Relaxed structures: P4/mmm Ba2Nb5O9(001) on Pm-3m BaSnO3(100)

5 cells of Ba2Nb5O9(001) on 5 of BaSnO3(100), with [1-20] along [012]; the film is strained by −1.1% and −1.1% in the plane and +0.9% along its normal. The learned potential PET-MAD placed the film on the substrate, for up to three pairs of terminations. DFT then relaxed up to 6 Å on each side of the interface, with the rest of the substrate held and the rest of the film rigid, and the same atoms of each slab alone.

The interface (35 Ba, 25 Nb, 120 O and 25 Sn atoms), relaxed in r2SCAN+rVV10:
205
Lattice="4.1233 8.2465 0 -8.2465 4.1233 0 0 0 46.08" pbc="T T F"
O -2.065 2.06 7.098
O -6.188 6.183 7.098
O -2.065 6.183 7.098
O 2.059 6.183 7.098
O -2.065 10.307 7.098
Ba -8.245 4.122 7.222
Ba -4.122 4.122 7.222
Ba 0.001 4.122 7.222
Ba -4.122 8.245 7.222
Ba 0.001 8.245 7.222
Sn -2.063 2.059 9.137
Sn -6.186 6.183 9.137
Sn -2.063 6.183 9.137
Sn 2.061 6.183 9.137
Sn -2.063 10.306 9.137
O 0 2.06 9.158
O -6.184 4.122 9.159
O -2.061 4.122 9.159
O -4.123 6.183 9.158
O 0 6.183 9.158
O -6.184 8.245 9.159
O -2.061 8.245 9.159
O 2.062 8.245 9.159
O -4.123 10.307 9.158
O 0 10.307 9.158
O -2.063 2.062 11.208
Ba -4.126 4.12 11.237
Ba -0.003 4.12 11.237
O -6.186 6.185 11.208
O -2.063 6.185 11.208
O 2.061 6.185 11.208
Ba -4.126 8.244 11.237
Ba -0.002 8.244 11.237
Ba 4.121 8.244 11.237
O -2.063 10.309 11.208
O -4.123 2.062 13.271
Sn -2.062 2.062 13.271
O 0 2.062 13.271
O -6.185 4.123 13.271
O -2.062 4.123 13.271
O 2.062 4.123 13.271
Sn -6.185 6.185 13.271
O -4.123 6.185 13.271
Sn -2.062 6.185 13.271
O 0 6.185 13.271
Sn 2.062 6.185 13.271
O -2.062 8.247 13.271
O 2.062 8.246 13.271
O -4.123 10.308 13.271
Sn -2.062 10.308 13.271
Ba 0 0 15.333
O -2.062 2.062 15.333
Ba -4.123 4.123 15.333
Ba 0 4.123 15.333
O -6.185 6.185 15.333
O -2.062 6.185 15.333
O 2.062 6.185 15.333
Ba -4.123 8.246 15.333
Ba 0 8.246 15.333
O -2.062 10.308 15.333
O -4.123 2.062 17.394
Sn -2.062 2.062 17.394
O 0 2.062 17.394
O -6.185 4.123 17.394
O -2.062 4.123 17.394
O 2.062 4.123 17.394
Sn -6.185 6.185 17.394
O -4.123 6.185 17.394
Sn -2.062 6.185 17.394
O 0 6.185 17.394
Sn 2.062 6.185 17.394
O -2.062 8.247 17.394
O 2.062 8.246 17.394
O -4.123 10.308 17.394
Sn -2.062 10.308 17.394
Ba 0 0 19.456
O -2.062 2.062 19.456
Ba -4.123 4.123 19.456
Ba 0 4.123 19.456
O -6.185 6.185 19.456
O -2.062 6.185 19.456
O 2.062 6.185 19.456
Ba -4.123 8.246 19.456
Ba 0 8.246 19.456
O -2.062 10.308 19.456
O 2.055 8.253 21.439
Sn -2.073 2.041 21.518
O -6.194 4.123 21.505
Sn -6.17 6.185 21.508
O -4.116 6.211 21.497
Sn -2.072 6.179 21.536
Sn 2.054 6.199 21.502
O -4.122 10.288 21.513
Sn -2.066 10.316 21.517
O -4.135 2.074 21.597
O 0.006 2.058 21.591
O -2.088 4.108 21.568
O 2.049 4.13 21.587
O -0.015 6.172 21.593
O -2.034 8.247 21.568
O 2.156 6.427 23.529
Ba -4.08 8.264 23.543
O -2.086 1.944 23.61
Ba -8.224 4.149 23.566
Ba -0.097 4.122 23.592
O -6.018 6.037 23.567
O -2.138 10.346 23.614
Ba -4.112 4.044 23.672
O -2.163 6.169 23.663
Ba -0.071 8.263 23.688
O 2.047 4.145 25.169
Sn 2.058 6.136 25.494
Sn -6.286 6.269 25.536
O 0.06 6.063 25.622
Sn -2.057 1.96 25.658
O -6.287 4.152 25.713
Sn -2.164 10.387 25.687
O 0.001 2.116 25.77
O -2.035 3.957 25.796
Sn -1.998 6.166 25.769
O -2.19 8.375 25.773
O 2.037 8.193 25.947
O -0.058 10.292 25.853
O -4.244 10.252 26.079
O -4.918 6.356 26.883
Ba -3.473 7.93 28.2
Ba -0.632 4.384 28.259
Ba -6.358 5.147 28.597
Ba 2.681 7.143 28.572
Ba 0.109 10.186 28.591
O -1.208 1.667 28.725
O 2.08 4.33 28.733
O -2.64 10.665 28.701
O -3.459 4.64 28.784
O -0.136 7.336 28.756
O -4.806 6.551 30.544
Nb -1.1 1.633 30.64
O 0.56 2.839 30.631
O -8.107 4.062 30.62
Nb -3.527 4.906 30.603
Nb -0.282 7.331 30.607
Nb -6.065 8.218 30.595
O -4.383 9.444 30.646
Nb -2.731 10.631 30.628
O -5.216 3.647 30.7
O -1.907 6.124 30.68
O 1.391 8.62 30.701
O -1.501 9.011 30.675
O -2.302 3.237 30.8
O 0.959 5.731 30.793
O -6.015 8.17 32.646
O -2.747 10.666 32.647
O -1.044 1.574 32.664
Ba -3.976 2.003 32.682
Ba -0.672 4.492 32.683
O -3.582 4.926 32.671
Ba -6.435 5.306 32.675
Ba 2.612 6.963 32.678
O -0.28 7.391 32.682
Ba -3.156 7.774 32.661
O 0.562 2.834 34.679
O -2.323 3.247 34.678
O -5.21 3.659 34.679
O -8.095 4.072 34.678
O 0.976 5.721 34.678
O -1.912 6.133 34.679
O -4.797 6.545 34.678
O 1.387 8.607 34.679
O -1.498 9.019 34.678
O -4.386 9.432 34.679
Nb -1.086 1.597 34.779
Nb -3.559 4.896 34.779
Nb -0.261 7.37 34.779
Nb -6.034 8.194 34.779
Nb -2.735 10.668 34.779
O -3.972 2.008 36.734
O -0.674 4.481 36.734
O -6.446 5.306 36.734
O 2.625 6.955 36.734
O -3.148 7.78 36.734
Nb 0.563 2.834 36.854
Nb -2.318 3.241 36.852
Nb -5.21 3.659 36.854
Nb -8.091 4.066 36.852
Nb 0.981 5.715 36.852
Nb -1.911 6.133 36.854
Nb -4.792 6.54 36.852
Nb 1.387 8.607 36.854
Nb -1.494 9.014 36.852
Nb -4.385 9.431 36.854
Nb -1.083 1.604 38.803
Nb -3.557 4.903 38.803
Nb -0.258 7.377 38.803
Nb -6.031 8.201 38.803
Nb -2.732 10.675 38.803
O 0.562 2.837 38.92
O -2.322 3.249 38.92
O -5.211 3.662 38.92
O -8.094 4.074 38.92
O 0.977 5.723 38.92
O -1.912 6.136 38.92
O -4.796 6.548 38.92
O 1.387 8.61 38.92
O -1.497 9.021 38.92
O -4.386 9.434 38.92

The strained slab of P4/mmm Ba2Nb5O9(001) alone (10 Ba, 25 Nb and 45 O atoms), relaxed in r2SCAN+rVV10:
80
Lattice="4.1233 8.2465 0 -8.2465 4.1233 0 0 0 24" pbc="T T F"
O -1.098 1.598 6.897
Ba -3.982 2.013 6.929
Ba -0.683 4.487 6.929
O -3.572 4.897 6.897
Ba -6.455 5.311 6.929
Ba 2.616 6.961 6.929
O -0.274 7.371 6.897
Ba -3.157 7.785 6.929
O -6.046 8.195 6.897
O -2.748 10.669 6.897
O 0.552 2.836 8.844
O -2.333 3.249 8.844
O -5.22 3.661 8.844
O -8.106 4.073 8.844
O 0.965 5.723 8.844
O -1.922 6.135 8.844
O -4.808 6.547 8.844
O 1.377 8.608 8.844
O -1.509 9.021 8.844
O -4.396 9.433 8.844
Nb -1.096 1.599 8.86
Nb -3.57 4.898 8.86
Nb -0.272 7.372 8.86
Nb -6.044 8.197 8.86
Nb -2.746 10.671 8.86
O -1.097 1.599 10.85
O -3.571 4.898 10.85
O -0.273 7.372 10.85
O -6.045 8.196 10.85
O -2.747 10.67 10.85
Ba -3.983 2.011 11
Ba -0.684 4.485 11
Ba -6.457 5.31 11
Ba 2.615 6.959 11
Ba -3.158 7.784 11
O 0.552 2.836 12.898
O -2.333 3.248 12.897
O -5.221 3.66 12.898
O -8.106 4.073 12.897
O 0.965 5.722 12.897
O -1.922 6.134 12.898
O -4.807 6.547 12.897
O 1.376 8.608 12.898
O -1.509 9.021 12.897
O -4.396 9.433 12.898
Nb -1.096 1.599 12.998
Nb -3.57 4.897 12.998
Nb -0.272 7.371 12.998
Nb -6.044 8.196 12.998
Nb -2.745 10.67 12.998
O -3.983 2.009 14.953
O -0.684 4.483 14.953
O -6.457 5.308 14.953
O 2.614 6.957 14.953
O -3.158 7.782 14.953
Nb 0.552 2.835 15.073
Nb -2.329 3.242 15.071
Nb -5.22 3.66 15.073
Nb -8.101 4.067 15.071
Nb 0.97 5.716 15.071
Nb -1.922 6.134 15.073
Nb -4.803 6.541 15.071
Nb 1.377 8.608 15.073
Nb -1.504 9.015 15.071
Nb -4.396 9.432 15.073
Nb -1.093 1.605 17.022
Nb -3.567 4.904 17.022
Nb -0.269 7.378 17.022
Nb -6.041 8.203 17.022
Nb -2.743 10.677 17.022
O 0.551 2.838 17.138
O -2.332 3.25 17.139
O -5.221 3.663 17.138
O -8.105 4.075 17.139
O 0.966 5.724 17.139
O -1.923 6.137 17.138
O -4.806 6.549 17.139
O 1.376 8.611 17.138
O -1.508 9.023 17.139
O -4.397 9.436 17.138

The strained slab of P4/mmm Ba2Nb5O9(001) alone (10 Ba, 25 Nb and 45 O atoms), relaxed in r2SCAN+rVV10:
80
Lattice="4.1233 8.2465 0 -8.2465 4.1233 0 0 0 24" pbc="T T F"
O -0.646 0.437 6.898
O -0.234 3.322 6.898
O -3.119 3.735 6.898
O -6.006 4.147 6.898
O 0.179 6.209 6.898
O -2.708 6.621 6.898
O -5.593 7.033 6.898
O 0.592 9.095 6.897
O -2.295 9.507 6.898
O -5.181 9.92 6.898
Nb -4.769 2.498 6.991
Nb -1.471 4.972 6.991
Nb -7.243 5.796 6.991
Nb 1.828 7.446 6.991
Nb -3.945 8.27 6.991
Nb -0.645 0.436 8.954
O -1.883 2.085 9.047
Nb -0.231 3.319 8.954
Nb -3.119 3.735 8.954
Nb -6.004 4.144 8.954
O 1.416 4.559 9.047
O -4.357 5.384 9.047
Nb 0.18 6.209 8.954
Nb -2.706 6.619 8.954
Nb -5.593 7.034 8.954
O -1.058 7.858 9.047
Nb 0.593 9.092 8.954
Nb -2.294 9.508 8.954
Nb -5.179 9.916 8.954
O -3.532 11.156 9.047
Nb -4.77 2.498 11.011
Nb -1.472 4.972 11.011
Nb -7.244 5.796 11.011
Nb 1.827 7.446 11.011
Nb -3.946 8.27 11.011
O -0.647 0.436 11.108
O -0.234 3.323 11.108
O -3.121 3.734 11.108
O -6.006 4.147 11.108
O 0.178 6.208 11.108
O -2.708 6.621 11.108
O -5.595 7.033 11.108
O 0.591 9.095 11.108
O -2.296 9.507 11.108
O -5.182 9.92 11.108
Ba -1.88 2.087 13.011
Ba 1.418 4.561 13.011
Ba -4.354 5.385 13.011
Ba -1.056 7.859 13.011
Ba -3.53 11.158 13.011
O -4.773 2.495 13.156
O -1.474 4.969 13.156
O -7.247 5.793 13.156
O 1.824 7.443 13.156
O -3.948 8.267 13.156
Nb -4.77 2.497 15.139
Nb -1.471 4.971 15.139
Nb -7.244 5.796 15.139
Nb 1.827 7.445 15.139
Nb -3.945 8.27 15.139
O -0.648 0.434 15.158
O -0.234 3.321 15.157
O -3.122 3.733 15.158
O -6.007 4.146 15.157
O 0.177 6.207 15.158
O -2.708 6.62 15.157
O -5.596 7.031 15.158
O 0.59 9.094 15.157
O -2.297 9.505 15.158
O -5.182 9.919 15.157
Ba -1.877 2.087 17.028
Ba 1.422 4.561 17.028
Ba -4.351 5.386 17.028
Ba -1.052 7.86 17.028
Ba -3.526 11.158 17.028
O -4.776 2.491 17.133
O -1.477 4.965 17.133
O -7.25 5.789 17.133
O 1.822 7.439 17.133
O -3.951 8.263 17.133
